Relaxed structures from a DFT study of Ni on Mo's site in free-standing monolayer 2H-MoTe2

They can include metastable forms and reference structures, such as a clean host or a free molecule. Learned potentials proposed many of the starting structures, and made any amorphous part.

A slab (Mo35NiTe72, charge -1, net moment 3 μB), relaxed in r2SCAN+rVV10:
108
Lattice="21.2375 0 0 -10.6187 18.3922 0 0 0 20" pbc="T T F"
Te -1.756 5.196 8.112
Te -6.997 14.273 8.109
Te 6.993 14.27 8.127
Te 5.237 17.314 8.128
Te 7.089 2.037 8.222
Te 10.626 2.047 8.202
Te 14.172 2.03 8.213
Te 3.563 2.058 8.183
Te 1.768 5.148 8.177
Te 5.308 5.122 8.223
Te 8.856 5.113 8.206
Te 12.403 5.108 8.216
Te 15.95 5.113 8.215
Te -3.537 8.187 8.211
Te 0.01 8.191 8.225
Te 3.543 8.186 8.198
Te 7.085 8.179 8.202
Te 10.625 8.187 8.215
Te 14.164 8.177 8.197
Te -5.296 11.234 8.209
Te -1.763 11.243 8.195
Te 1.761 11.241 8.198
Te 5.298 11.228 8.212
Te 8.843 11.257 8.211
Te 12.403 11.255 8.212
Te -3.52 14.305 8.222
Te -0.003 14.296 8.197
Te 3.51 14.288 8.215
Te -5.277 17.351 8.175
Te -1.758 17.368 8.197
Te 1.755 17.367 8.212
Te 17.734 2.024 8.26
Te 10.618 14.345 8.257
Te -0.006 2.016 8.394
Te -8.878 17.38 8.392
Te 8.863 17.378 8.394
Ni 0.006 0.005 10.001
Mo 3.689 0.048 9.999
Mo 10.61 0.006 10
Mo 5.31 3.066 10
Mo 8.868 3.07 10
Mo 12.396 3.051 10.001
Mo 15.922 3.075 10.001
Mo 1.886 3.172 10
Mo -1.804 3.322 10.001
Mo -3.495 6.142 10.001
Mo -0.012 6.126 10.002
Mo 7.093 6.144 10.001
Mo 10.625 6.134 10
Mo 14.177 6.147 10.001
Mo 3.515 6.164 10.001
Mo -1.772 9.22 10.001
Mo 1.791 9.217 10.002
Mo 5.31 9.185 10.001
Mo 8.841 9.209 10
Mo 12.412 9.204 9.999
Mo 15.924 9.194 10
Mo -3.521 12.248 10
Mo 3.519 12.244 10.001
Mo -7.047 12.295 9.999
Mo -0.004 12.259 10.001
Mo 7.051 12.284 10
Mo 10.624 12.251 9.998
Mo -8.645 15.17 9.997
Mo 8.658 15.186 9.999
Mo -5.32 15.319 9.998
Mo -1.742 15.335 10
Mo 1.744 15.318 10.001
Mo 5.288 15.314 10
Mo 6.863 18.297 10
Mo -3.524 18.354 9.999
Mo 3.545 18.357 10.001
Te -0.005 2.014 11.606
Te -8.877 17.379 11.605
Te 8.864 17.377 11.605
Te 17.734 2.023 11.742
Te 10.62 14.346 11.739
Te 7.089 2.037 11.778
Te 10.626 2.046 11.799
Te 14.171 2.03 11.789
Te 3.563 2.056 11.815
Te 1.769 5.147 11.825
Te 5.309 5.121 11.779
Te 8.857 5.113 11.795
Te 12.403 5.108 11.785
Te 15.949 5.113 11.788
Te -3.538 8.188 11.791
Te 0.009 8.191 11.779
Te 3.544 8.186 11.805
Te 7.086 8.179 11.799
Te 10.626 8.187 11.785
Te 14.164 8.178 11.803
Te -5.298 11.236 11.79
Te -1.764 11.244 11.807
Te 1.761 11.242 11.805
Te 5.299 11.228 11.789
Te 8.844 11.258 11.787
Te 12.403 11.256 11.785
Te -3.522 14.306 11.776
Te -0.003 14.297 11.804
Te 3.511 14.289 11.786
Te -5.278 17.35 11.823
Te -1.759 17.368 11.803
Te 1.754 17.367 11.789
Te -1.756 5.196 11.891
Te -6.998 14.274 11.887
Te 6.994 14.27 11.872
Te 5.237 17.314 11.873

A slab (Mo35NiTe72, charge -1, net moment 1 μB), relaxed in r2SCAN+rVV10:
108
Lattice="21.2375 0 0 -10.6187 18.3922 0 0 0 20" pbc="T T F"
Te -1.756 5.185 8.13
Te -5.267 17.343 8.148
Te 5.255 17.326 8.132
Te 7.086 2.03 8.221
Te 10.626 2.044 8.2
Te 14.17 2.029 8.213
Te 17.728 2.03 8.247
Te 3.553 2.053 8.203
Te 5.303 5.119 8.217
Te 8.851 5.108 8.209
Te 12.401 5.106 8.216
Te 15.95 5.111 8.215
Te 1.767 5.168 8.158
Te -3.538 8.19 8.211
Te 0.006 8.195 8.221
Te 3.545 8.192 8.2
Te 7.083 8.176 8.203
Te 10.624 8.178 8.209
Te 14.165 8.174 8.2
Te -5.295 11.236 8.2
Te -1.762 11.247 8.195
Te 1.765 11.247 8.199
Te 5.301 11.232 8.201
Te 8.841 11.246 8.218
Te 12.407 11.246 8.223
Te -7.033 14.289 8.152
Te -3.531 14.303 8.229
Te 0.001 14.3 8.196
Te 3.528 14.295 8.22
Te 7.033 14.287 8.162
Te 10.62 14.292 8.202
Te -1.755 17.366 8.2
Te 1.76 17.367 8.211
Te 0.003 2.024 8.39
Te -8.888 17.399 8.403
Te 8.864 17.381 8.383
Mo 3.725 0.005 9.999
Mo 10.616 0.007 10
Ni 21.208 0.006 9.999
Mo 5.315 3.07 9.999
Mo 8.866 3.062 10
Mo 12.394 3.05 10
Mo 15.927 3.069 10.001
Mo 1.866 3.22 9.999
Mo -1.803 3.279 10
Mo -3.498 6.145 10.001
Mo -0.008 6.132 10
Mo 7.082 6.139 9.999
Mo 10.623 6.132 10
Mo 14.177 6.14 10
Mo 3.512 6.163 9.999
Mo -5.314 9.201 10
Mo -1.771 9.222 10
Mo 1.787 9.218 10
Mo 5.313 9.198 10
Mo 8.847 9.195 10
Mo 12.403 9.189 10
Mo -3.526 12.241 10
Mo 3.533 12.243 10
Mo -7.031 12.283 10
Mo -0.001 12.266 10
Mo 7.042 12.274 10
Mo 10.62 12.26 10
Mo 8.774 15.176 10.001
Mo 12.473 15.172 9.999
Mo -5.326 15.34 10
Mo -1.742 15.332 10
Mo 1.751 15.321 10
Mo 5.306 15.339 10
Mo -3.531 18.346 9.999
Mo 6.883 18.32 10.001
Mo 3.551 18.356 10
Te 0.005 2.023 11.608
Te -8.888 17.4 11.595
Te 8.866 17.381 11.617
Te 7.086 2.03 11.777
Te 10.625 2.044 11.8
Te 14.17 2.029 11.787
Te 17.729 2.03 11.755
Te 3.553 2.053 11.794
Te 5.302 5.119 11.781
Te 8.851 5.108 11.79
Te 12.401 5.106 11.785
Te 15.95 5.112 11.787
Te 1.767 5.167 11.841
Te -3.538 8.19 11.79
Te 0.007 8.195 11.779
Te 3.545 8.191 11.799
Te 7.083 8.176 11.796
Te 10.624 8.178 11.791
Te 14.164 8.174 11.8
Te -5.295 11.236 11.801
Te -1.761 11.247 11.805
Te 1.765 11.247 11.801
Te 5.301 11.232 11.799
Te 8.84 11.245 11.782
Te 12.407 11.246 11.778
Te -7.034 14.291 11.848
Te -3.531 14.304 11.771
Te 0.001 14.3 11.805
Te 3.528 14.295 11.78
Te 7.032 14.285 11.839
Te 10.62 14.293 11.798
Te -5.268 17.343 11.85
Te -1.756 17.366 11.8
Te 1.76 17.367 11.79
Te -1.755 5.185 11.87
Te 5.253 17.326 11.87

A slab (Mo35NiTe72, charge -1, net moment 5 μB), relaxed in r2SCAN+rVV10:
108
Lattice="21.2375 0 0 -10.6187 18.3922 0 0 0 20" pbc="T T F"
Te -1.747 5.182 8.131
Te 1.773 5.2 8.125
Te -7.005 14.289 8.13
Te 6.975 14.264 8.108
Te -5.229 17.328 8.124
Te 5.222 17.3 8.108
Te 3.54 2.044 8.246
Te 7.091 2.037 8.212
Te 10.628 2.047 8.198
Te 14.171 2.021 8.216
Te 5.31 5.122 8.212
Te 8.856 5.113 8.212
Te 12.405 5.107 8.215
Te 15.952 5.102 8.214
Te -3.542 8.181 8.21
Te 0.001 8.199 8.218
Te 3.546 8.191 8.208
Te 7.087 8.18 8.198
Te 10.625 8.189 8.215
Te 14.161 8.176 8.198
Te -5.305 11.234 8.209
Te -1.768 11.241 8.196
Te 1.756 11.24 8.193
Te 5.294 11.227 8.206
Te 8.835 11.261 8.215
Te 12.395 11.263 8.213
Te -3.518 14.294 8.217
Te -0.007 14.292 8.192
Te 3.503 14.284 8.221
Te -1.753 17.368 8.207
Te 1.751 17.363 8.206
Te 17.74 2.012 8.26
Te 10.612 14.357 8.258
Te 0.042 2.02 8.388
Te -8.849 17.419 8.387
Te 8.855 17.374 8.416
Mo 10.62 0.012 10
Ni 21.235 -0.001 9.999
Mo 12.393 3.05 10
Mo 5.341 3.084 9.999
Mo 8.866 3.059 9.999
Mo 15.924 3.063 10
Mo -1.78 3.28 10
Mo 1.836 3.301 9.999
Mo -3.496 6.136 10
Mo 0.014 6.142 10
Mo 3.517 6.149 10
Mo 7.082 6.148 10
Mo 10.629 6.136 10
Mo 14.179 6.143 10
Mo -1.779 9.216 10
Mo 1.777 9.22 10
Mo 5.321 9.192 10
Mo 8.838 9.207 10
Mo 12.409 9.208 10
Mo 15.92 9.192 10
Mo -3.527 12.244 10
Mo 3.514 12.232 10
Mo -7.054 12.297 9.999
Mo -0.005 12.259 10
Mo 7.035 12.288 10
Mo 10.614 12.259 10
Mo 8.62 15.142 10
Mo -8.669 15.212 9.999
Mo -5.293 15.334 9.999
Mo -1.746 15.321 9.999
Mo 1.731 15.319 10
Mo 5.289 15.315 10
Mo -6.843 18.332 9.999
Mo 3.541 18.34 10
Mo 6.804 18.286 10
Mo -3.535 18.362 9.999
Te 0.042 2.019 11.61
Te -8.85 17.42 11.61
Te 8.856 17.374 11.583
Te 17.74 2.012 11.741
Te 10.613 14.357 11.74
Te 3.54 2.044 11.753
Te 7.09 2.037 11.787
Te 10.628 2.047 11.802
Te 14.17 2.021 11.784
Te 5.31 5.122 11.787
Te 8.855 5.112 11.787
Te 12.405 5.107 11.785
Te 15.952 5.102 11.786
Te -3.542 8.181 11.791
Te 0.001 8.199 11.782
Te 3.546 8.19 11.792
Te 7.087 8.18 11.802
Te 10.625 8.189 11.785
Te 14.161 8.176 11.802
Te -5.305 11.235 11.79
Te -1.768 11.241 11.804
Te 1.756 11.24 11.807
Te 5.294 11.227 11.794
Te 8.836 11.261 11.784
Te 12.395 11.264 11.786
Te -3.518 14.294 11.781
Te -0.007 14.293 11.807
Te 3.503 14.284 11.779
Te -1.753 17.368 11.791
Te 1.751 17.363 11.794
Te -1.746 5.182 11.869
Te 1.773 5.2 11.874
Te -7.005 14.289 11.868
Te 6.975 14.264 11.892
Te -5.23 17.328 11.873
Te 5.222 17.3 11.892

A slab (Mo35NiTe72, charge -1, net moment 1 μB), relaxed in HSE06:
108
Lattice="21.0747 0 0 -10.5374 18.2512 0 0 0 20" pbc="T T F"
Te -1.747 5.136 8.146
Te 1.748 5.135 8.147
Te -6.944 14.157 8.126
Te 6.945 14.158 8.127
Te 3.518 2.027 8.228
Te 7.026 2.014 8.223
Te 10.538 2.028 8.208
Te 14.05 2.014 8.223
Te 17.558 2.027 8.229
Te 5.256 5.08 8.227
Te 8.778 5.067 8.218
Te 12.298 5.067 8.218
Te 15.819 5.08 8.226
Te -3.513 8.127 8.208
Te 0 8.128 8.232
Te 3.514 8.127 8.208
Te 7.026 8.112 8.205
Te 10.538 8.119 8.224
Te 14.049 8.112 8.205
Te -5.256 11.142 8.219
Te 5.257 11.142 8.219
Te -1.748 11.156 8.201
Te 1.749 11.156 8.201
Te 8.769 11.163 8.219
Te 12.306 11.163 8.219
Te -3.489 14.185 8.224
Te 0 14.186 8.205
Te 3.49 14.184 8.225
Te -5.218 17.194 8.163
Te -1.742 17.232 8.21
Te 1.743 17.232 8.21
Te 5.219 17.194 8.163
Te 10.538 14.223 8.273
Te 0 1.995 8.401
Te -8.806 17.236 8.387
Te 8.806 17.236 8.388
Mo 10.538 0.004 10
Mo 5.28 3.048 10
Mo 8.788 3.032 10
Mo 12.288 3.032 10
Mo 15.795 3.049 10
Mo -1.829 3.233 10
Mo 1.831 3.232 9.999
Mo -3.475 6.114 10
Mo 0 6.078 9.999
Mo 3.476 6.114 10
Mo 7.024 6.098 10
Mo 10.538 6.082 10
Mo 14.052 6.098 10
Mo -1.77 9.15 9.999
Mo 1.771 9.15 10
Mo 5.274 9.115 10
Mo 8.764 9.132 10
Mo 12.312 9.132 10
Mo 15.802 9.115 10
Mo 10.538 12.143 10
Mo -6.995 12.191 10
Mo -3.49 12.151 10
Mo 0 12.164 10
Mo 3.491 12.151 10
Mo 6.996 12.192 10
Mo -8.585 15.066 10
Mo 8.586 15.066 10
Mo -5.266 15.188 10
Mo -1.732 15.208 10
Mo 1.733 15.208 10
Mo 5.266 15.188 10
Ni -10.536 18.247 10.001
Mo -6.853 18.22 10
Mo -3.504 18.212 10
Mo 3.505 18.212 10
Mo 6.852 18.219 10
Te 0 1.996 11.599
Te -8.804 17.236 11.613
Te 8.806 17.236 11.613
Te 10.538 14.223 11.728
Te 3.518 2.027 11.771
Te 7.025 2.014 11.777
Te 10.538 2.028 11.792
Te 14.05 2.014 11.777
Te 17.558 2.028 11.771
Te 5.256 5.08 11.773
Te 8.778 5.067 11.781
Te 12.298 5.067 11.781
Te 15.82 5.08 11.773
Te -3.513 8.127 11.791
Te 0 8.128 11.767
Te 3.514 8.127 11.791
Te 7.026 8.112 11.795
Te 10.538 8.119 11.776
Te 14.05 8.112 11.795
Te -5.256 11.142 11.781
Te 5.256 11.142 11.781
Te -1.748 11.156 11.798
Te 1.748 11.156 11.799
Te 8.769 11.163 11.781
Te 12.306 11.163 11.781
Te -3.489 14.184 11.775
Te 0 14.186 11.795
Te 3.49 14.184 11.775
Te -5.218 17.194 11.836
Te -1.742 17.232 11.789
Te 1.742 17.232 11.789
Te 5.218 17.194 11.837
Te -1.747 5.136 11.853
Te 1.748 5.135 11.852
Te -6.944 14.157 11.873
Te 6.944 14.157 11.874

A slab (Mo35NiTe72, charge -1, net moment 1 μB), relaxed in HSE06:
108
Lattice="21.0747 0 0 -10.5374 18.2512 0 0 0 20" pbc="T T F"
Te 17.542 2.041 8.021
Te 0.027 2.145 8.047
Te -1.764 5.149 8.022
Te 1.774 5.15 8.017
Te 6.98 14.146 8.037
Te 8.662 17.149 8.019
Te 5.187 17.206 8.022
Te 7.016 2.004 8.145
Te 10.519 2.023 8.11
Te 14.023 2.02 8.078
Te 5.259 5.058 8.134
Te 8.769 5.062 8.126
Te 12.28 5.073 8.102
Te 15.799 5.093 8.078
Te -3.523 8.144 8.089
Te 0 8.142 8.102
Te 3.523 8.131 8.107
Te 7.028 8.109 8.112
Te 10.535 8.116 8.121
Te 14.041 8.126 8.109
Te 5.263 11.143 8.105
Te -5.27 11.171 8.125
Te -1.761 11.173 8.108
Te 1.75 11.162 8.095
Te 8.793 11.162 8.134
Te 12.305 11.165 8.136
Te -0.015 14.192 8.109
Te 3.491 14.182 8.1
Te -1.765 17.226 8.126
Te 1.723 17.229 8.089
Te 3.53 1.959 8.181
Te -7.031 14.233 8.178
Te -3.527 14.203 8.156
Te 10.6 14.217 8.159
Te -5.277 17.211 8.155
Te -9.029 17.4 8.551
Ni 20.462 0.321 9.599
Mo 15.802 3.04 9.83
Mo -1.777 3.134 9.783
Mo 6.933 18.219 9.78
Mo 5.281 3.044 9.93
Mo 8.783 3.032 9.912
Mo 12.288 3.038 9.881
Mo 1.818 3.218 9.855
Mo -3.501 6.105 9.858
Mo 0 6.085 9.855
Mo 3.483 6.111 9.892
Mo 7.017 6.096 9.907
Mo 10.535 6.083 9.901
Mo 14.047 6.087 9.879
Mo -5.27 9.127 9.896
Mo -1.767 9.143 9.884
Mo 1.764 9.149 9.887
Mo 5.277 9.131 9.9
Mo 8.773 9.122 9.906
Mo 12.293 9.128 9.909
Mo -7.008 12.162 9.93
Mo -3.502 12.159 9.917
Mo 0.006 12.167 9.897
Mo 3.504 12.157 9.888
Mo 7.001 12.181 9.892
Mo 10.55 12.169 9.928
Mo 8.713 15.087 9.852
Mo -1.741 15.203 9.919
Mo 1.744 15.212 9.886
Mo 5.273 15.209 9.855
Mo -3.491 18.217 9.934
Mo 0.004 18.247 9.899
Mo 3.496 18.23 9.86
Mo -5.261 15.202 9.977
Mo -6.896 18.198 10.041
Mo -8.735 15.144 10.051
Te 0.028 1.903 11.412
Te 8.868 17.266 11.438
Te 14.069 2.022 11.638
Te 17.591 2.012 11.569
Te -1.749 5.062 11.643
Te 15.821 5.054 11.635
Te -0.005 8.111 11.648
Te 5.275 17.238 11.643
Te 7.03 2.019 11.707
Te 10.549 2.026 11.685
Te 3.485 2.064 11.704
Te 1.731 5.126 11.714
Te 5.248 5.088 11.686
Te 8.776 5.069 11.687
Te 12.301 5.062 11.672
Te -3.508 8.104 11.669
Te 3.509 8.128 11.681
Te 7.021 8.114 11.697
Te 10.534 8.108 11.69
Te 14.054 8.099 11.681
Te -5.252 11.134 11.703
Te -1.742 11.145 11.691
Te 12.301 11.146 11.709
Te 1.758 11.157 11.688
Te 5.26 11.156 11.684
Te 8.764 11.156 11.683
Te -3.478 14.173 11.719
Te 0.018 14.188 11.692
Te 3.517 14.202 11.652
Te 6.981 14.198 11.695
Te 10.489 14.191 11.732
Te -1.723 17.228 11.709
Te 1.766 17.236 11.675
Te -6.975 14.147 11.795
Te -5.179 17.203 11.813
Te -8.56 17.118 11.983

A slab (Mo35NiTe72, charge -1, net moment 3 μB), relaxed in HSE06:
108
Lattice="21.0747 0 0 -10.5374 18.2512 0 0 0 20" pbc="T T F"
Te -1.744 5.174 8.112
Te -6.945 14.154 8.116
Te 6.934 14.151 8.129
Te 5.2 17.176 8.132
Te 3.521 2.03 8.21
Te 7.025 2.017 8.228
Te 10.54 2.028 8.206
Te 14.062 2.011 8.218
Te 1.75 5.135 8.169
Te 5.257 5.082 8.227
Te 8.781 5.067 8.214
Te 12.305 5.062 8.224
Te 15.828 5.075 8.221
Te -3.515 8.131 8.215
Te 0.005 8.141 8.229
Te 3.514 8.131 8.203
Te 7.026 8.109 8.207
Te 10.54 8.116 8.223
Te 14.052 8.109 8.201
Te -5.258 11.145 8.217
Te 5.254 11.139 8.218
Te -1.752 11.161 8.199
Te 1.744 11.16 8.201
Te 8.769 11.16 8.217
Te 12.307 11.157 8.219
Te -3.495 14.191 8.227
Te -0.005 14.189 8.203
Te 3.481 14.178 8.219
Te -5.238 17.205 8.177
Te -1.749 17.234 8.205
Te 1.74 17.235 8.219
Te 17.598 2.006 8.275
Te 10.535 14.217 8.273
Te -0.01 2.017 8.397
Te -8.82 17.226 8.385
Te 8.811 17.229 8.399
Ni 0.021 0.021 10
Mo 3.653 0.001 10
Mo 10.525 0.008 9.999
Mo 5.269 3.047 10
Mo 8.794 3.039 9.999
Mo 12.297 3.019 9.999
Mo 15.791 3.054 10
Mo 1.847 3.198 10
Mo -1.794 3.324 10
Mo -3.471 6.105 10
Mo -0.012 6.097 10
Mo 3.484 6.126 10
Mo 7.029 6.092 9.999
Mo 10.538 6.08 9.999
Mo 14.067 6.097 9.999
Mo 5.27 9.113 9.999
Mo 8.766 9.13 9.999
Mo 12.315 9.124 9.999
Mo 15.795 9.12 9.999
Mo -1.764 9.157 10
Mo 1.775 9.154 10
Mo 10.539 12.134 9.999
Mo -6.996 12.192 9.999
Mo -3.494 12.153 9.999
Mo -0.007 12.168 9.999
Mo 3.489 12.151 9.999
Mo 6.993 12.183 9.999
Mo -8.577 15.048 9.999
Mo 8.581 15.055 9.999
Mo -5.278 15.19 9.999
Mo -1.733 15.216 9.999
Mo 1.73 15.201 9.999
Mo 5.245 15.188 9.999
Mo 6.815 18.14 10
Mo -3.507 18.21 9.999
Mo 3.521 18.214 9.999
Te -0.01 2.017 11.603
Te -8.82 17.226 11.614
Te 8.811 17.229 11.601
Te 17.598 2.006 11.724
Te 10.535 14.217 11.726
Te 3.521 2.03 11.79
Te 7.026 2.017 11.771
Te 10.54 2.028 11.793
Te 14.062 2.011 11.781
Te 1.75 5.135 11.831
Te 5.258 5.082 11.772
Te 8.782 5.067 11.785
Te 12.305 5.062 11.775
Te 15.827 5.075 11.779
Te -3.515 8.131 11.784
Te 0.005 8.141 11.77
Te 3.514 8.132 11.796
Te 7.027 8.11 11.792
Te 10.54 8.116 11.776
Te 14.052 8.109 11.798
Te -5.258 11.145 11.782
Te 5.254 11.139 11.781
Te -1.752 11.161 11.8
Te 1.744 11.161 11.797
Te 8.769 11.16 11.781
Te 12.307 11.157 11.78
Te -3.495 14.191 11.771
Te -0.005 14.189 11.796
Te 3.48 14.178 11.779
Te -5.238 17.205 11.822
Te -1.749 17.234 11.793
Te 1.74 17.235 11.779
Te -1.744 5.174 11.888
Te -6.945 14.154 11.883
Te 6.934 14.151 11.87
Te 5.199 17.176 11.867

A slab (Mo35NiTe72, charge -1, net moment 3 μB), relaxed in HSE06:
108
Lattice="21.0747 0 0 -10.5374 18.2512 0 0 0 20" pbc="T T F"
Te 17.55 2.039 8.142
Te -1.76 5.128 8.133
Te 1.769 5.148 8.112
Te 6.931 14.133 8.082
Te 5.198 17.203 8.13
Te 3.528 1.987 8.242
Te 7.025 2.005 8.224
Te 10.53 2.029 8.191
Te 14.035 2.023 8.174
Te 0.026 2.123 8.174
Te 5.264 5.07 8.206
Te 8.776 5.067 8.2
Te 12.288 5.076 8.188
Te 15.803 5.087 8.177
Te -3.517 8.13 8.18
Te -0.003 8.134 8.19
Te 3.517 8.129 8.182
Te 7.028 8.115 8.185
Te 10.539 8.129 8.206
Te 14.046 8.123 8.185
Te 5.253 11.138 8.19
Te -5.263 11.156 8.213
Te -1.758 11.162 8.186
Te 1.743 11.155 8.178
Te 8.782 11.172 8.199
Te 12.31 11.18 8.217
Te -6.964 14.196 8.169
Te -3.507 14.197 8.239
Te -0.012 14.188 8.188
Te 3.475 14.18 8.182
Te -5.245 17.203 8.206
Te -1.754 17.231 8.206
Te 1.729 17.231 8.179
Te 8.694 17.167 8.181
Te 10.582 14.25 8.286
Te -8.983 17.354 8.658
Ni 20.487 0.333 9.794
Mo 15.801 3.044 9.94
Mo -1.772 3.125 9.913
Mo 8.574 15.076 9.941
Mo 5.251 15.185 9.949
Mo 6.916 18.227 9.908
Mo 10.541 0.004 9.983
Mo 8.79 3.038 9.989
Mo 12.292 3.041 9.969
Mo 5.285 3.054 9.996
Mo 1.819 3.22 9.953
Mo -3.498 6.1 9.958
Mo 0.003 6.087 9.953
Mo 3.488 6.114 9.973
Mo 7.025 6.1 9.98
Mo 10.536 6.087 9.979
Mo 14.048 6.095 9.969
Mo -1.765 9.141 9.973
Mo 1.762 9.142 9.971
Mo 5.27 9.118 9.976
Mo 8.764 9.139 9.98
Mo 12.312 9.136 9.987
Mo 15.805 9.112 9.981
Mo -3.492 12.148 9.997
Mo -6.991 12.19 10.009
Mo -0.001 12.162 9.98
Mo 3.49 12.156 9.97
Mo 6.994 12.184 9.97
Mo 10.534 12.15 9.996
Mo -5.266 15.199 10.039
Mo -1.728 15.209 9.998
Mo 1.735 15.207 9.972
Mo -3.494 18.212 10.013
Mo 3.495 18.232 9.955
Mo -8.574 15.077 10.08
Mo -6.84 18.222 10.079
Te 0.035 1.972 11.574
Te 8.817 17.235 11.567
Te 14.062 2.022 11.736
Te 17.577 2.018 11.696
Te -1.749 5.076 11.75
Te 15.815 5.063 11.735
Te -0.003 8.115 11.741
Te 3.495 14.191 11.744
Te 10.499 14.237 11.726
Te 5.25 17.22 11.746
Te 7.033 2.025 11.776
Te 10.55 2.033 11.769
Te 3.508 2.07 11.776
Te 1.746 5.136 11.805
Te 5.26 5.092 11.76
Te 8.779 5.076 11.765
Te 12.298 5.07 11.756
Te -3.507 8.105 11.761
Te 3.511 8.127 11.765
Te 7.023 8.118 11.773
Te 10.535 8.123 11.758
Te 14.052 8.105 11.772
Te -5.248 11.126 11.778
Te -1.741 11.143 11.78
Te 5.253 11.147 11.754
Te 1.752 11.151 11.769
Te 8.76 11.167 11.766
Te 12.299 11.163 11.777
Te -3.472 14.176 11.783
Te 0.014 14.183 11.778
Te 6.938 14.167 11.824
Te -1.72 17.232 11.79
Te 1.759 17.235 11.761
Te -6.924 14.125 11.918
Te -8.624 17.15 11.857
Te -5.178 17.199 11.889

A slab (Mo35NiTe72, charge -1, net moment 5 μB), relaxed in HSE06:
108
Lattice="21.0747 0 0 -10.5374 18.2512 0 0 0 20" pbc="T T F"
Te -1.732 5.144 8.142
Te 1.76 5.168 8.132
Te 6.91 14.148 8.113
Te -6.948 14.179 8.137
Te -5.182 17.193 8.129
Te 5.172 17.162 8.116
Te 7.04 2.022 8.222
Te 10.546 2.032 8.206
Te 14.058 2.004 8.226
Te 5.269 5.087 8.223
Te 8.788 5.074 8.224
Te 12.31 5.068 8.227
Te 15.829 5.065 8.225
Te -3.516 8.118 8.221
Te 0 8.138 8.229
Te 3.517 8.13 8.22
Te 7.032 8.117 8.207
Te 10.543 8.126 8.226
Te 14.052 8.113 8.207
Te -5.264 11.146 8.219
Te 5.247 11.136 8.215
Te -1.755 11.153 8.207
Te 1.739 11.152 8.204
Te 8.763 11.172 8.224
Te 12.3 11.175 8.221
Te -3.489 14.182 8.225
Te -0.009 14.181 8.203
Te 3.468 14.17 8.23
Te -1.738 17.233 8.217
Te 1.731 17.228 8.215
Te 3.515 2.032 8.265
Te 17.601 1.998 8.274
Te 10.529 14.243 8.27
Te 0.05 2.006 8.393
Te 8.78 17.235 8.419
Te -8.775 17.291 8.385
Mo 10.537 0.014 10.003
Mo 8.8 3.034 10.003
Mo 12.296 3.025 10.003
Mo 15.794 3.043 10.003
Mo 5.309 3.066 10.003
Mo -1.76 3.257 10.004
Mo 1.817 3.292 10.003
Mo -3.47 6.09 10.005
Mo 0.018 6.1 10.005
Mo 3.488 6.106 10.005
Mo 7.027 6.104 10.004
Mo 10.548 6.09 10.004
Mo 14.071 6.097 10.004
Mo -1.766 9.145 10.005
Mo 5.28 9.119 10.004
Mo 8.767 9.136 10.002
Mo 12.315 9.137 10.002
Mo 15.796 9.12 10.004
Mo 1.761 9.15 10.005
Mo -3.501 12.15 10.003
Mo 3.482 12.135 10.004
Mo -6.999 12.201 10
Mo -0.007 12.164 10.004
Mo 6.973 12.187 10.001
Mo 10.532 12.156 9.999
Mo 8.539 15.018 9.998
Mo -8.598 15.1 9.997
Mo -5.245 15.216 10
Mo -1.733 15.201 10.002
Mo 1.713 15.2 10.003
Mo 5.236 15.19 10.001
Mo 6.741 18.137 10
Mo -6.781 18.18 9.999
Mo -3.505 18.221 10.001
Mo 3.503 18.198 10.002
Ni 10.529 18.244 10
Te 0.05 2.002 11.611
Te 8.781 17.234 11.578
Te -8.775 17.29 11.61
Te 3.515 2.028 11.738
Te 17.601 1.995 11.73
Te 10.529 14.245 11.725
Te 7.039 2.02 11.783
Te 10.546 2.032 11.8
Te 14.059 2.003 11.78
Te 5.269 5.086 11.784
Te 8.788 5.074 11.783
Te 12.31 5.067 11.781
Te 15.829 5.064 11.783
Te -3.517 8.118 11.788
Te 0 8.138 11.781
Te 3.518 8.13 11.79
Te 7.033 8.118 11.8
Te 10.543 8.128 11.78
Te 14.051 8.114 11.799
Te -5.266 11.148 11.785
Te 5.249 11.138 11.791
Te -1.757 11.155 11.801
Te 1.739 11.154 11.805
Te 8.764 11.174 11.778
Te 12.3 11.177 11.78
Te -3.491 14.183 11.778
Te -0.01 14.182 11.804
Te 3.47 14.171 11.776
Te -1.739 17.234 11.787
Te 1.732 17.228 11.791
Te -1.732 5.143 11.867
Te 1.76 5.166 11.877
Te 6.913 14.15 11.887
Te -6.95 14.18 11.86
Te -5.184 17.193 11.871
Te 5.174 17.162 11.887
